Relaxed surfaces of RuPdO4 (Cmmm)

Miller indices refer to the conventional cell with roughly a = 6.3 Å, b = 6.3 Å, c = 3.1 Å. A slab's termination, or an adsorbate's site, needn't be the most stable one. Unless it was free, the lattice is the bulk crystal's, which may come from another functional.

A (100) slab with OH added as an adsorbate (HO25Pd6Ru6), relaxed in RPBE with the first 22 atoms held:
38
Lattice="6.3784 0 0 0 6.4719 0 0 0 23.3925" pbc="T T F"
O 1.595 0 5.944
O 4.784 0 5.944
O 0 1.949 6.943
O 3.189 1.949 6.943
O 0 4.523 6.943
O 3.189 4.523 6.943
Ru 0 0 7.074
Ru 3.189 0 7.074
Pd 1.595 3.236 7.077
Pd 4.784 3.236 7.077
O 1.595 0 8.336
O 4.784 0 8.336
O 1.595 3.236 9.264
O 4.784 3.236 9.264
Pd 1.595 0 10.446
Pd 4.784 0 10.446
O 0 1.323 10.446
O 3.189 1.323 10.446
Ru 0 3.236 10.446
Ru 3.189 3.236 10.446
O 0 5.149 10.446
O 3.189 5.149 10.446
O 1.595 3.21 11.605
O 4.784 3.231 11.701
O 1.596 0.001 12.521
O 4.784 0.012 12.524
Ru 0.003 0.044 13.774
Ru 3.188 0.044 13.781
O 0.022 1.948 13.818
O 3.169 1.949 13.823
Pd 1.595 3.261 13.797
Pd 4.785 3.278 13.801
O 0.021 4.566 13.781
O 3.172 4.563 13.783
O 1.599 6.448 14.917
O 4.781 6.418 14.923
O 4.794 3.259 15.772
H 4.753 4.201 16.033

A (100) slab with OH added as an adsorbate (HO25Pd6Ru6), relaxed in RPBE with the first 22 atoms held:
38
Lattice="6.3784 0 0 0 6.4719 0 0 0 23.3925" pbc="T T F"
O 1.595 0 5.944
O 4.784 0 5.944
O 0 1.949 6.943
O 3.189 1.949 6.943
O 0 4.523 6.943
O 3.189 4.523 6.943
Ru 0 0 7.074
Ru 3.189 0 7.074
Pd 1.595 3.236 7.077
Pd 4.784 3.236 7.077
O 1.595 0 8.336
O 4.784 0 8.336
O 1.595 3.236 9.264
O 4.784 3.236 9.264
Pd 1.595 0 10.446
Pd 4.784 0 10.446
O 0 1.323 10.446
O 3.189 1.323 10.446
Ru 0 3.236 10.446
Ru 3.189 3.236 10.446
O 0 5.149 10.446
O 3.189 5.149 10.446
O 1.594 3.213 11.633
O 4.783 3.229 11.638
O 1.592 0.009 12.575
O 4.783 0.033 12.557
Ru 3.233 0.052 13.779
Ru 6.327 0.052 13.781
Pd 1.589 3.283 13.819
Pd 4.778 3.277 13.84
O 0.007 1.962 13.979
O 3.172 1.961 13.976
O 0.007 4.579 13.983
O 3.172 4.579 13.981
O 4.778 6.454 14.943
O 1.588 6.411 15.143
O 1.586 0.839 16.291
H 1.612 0.176 17.009
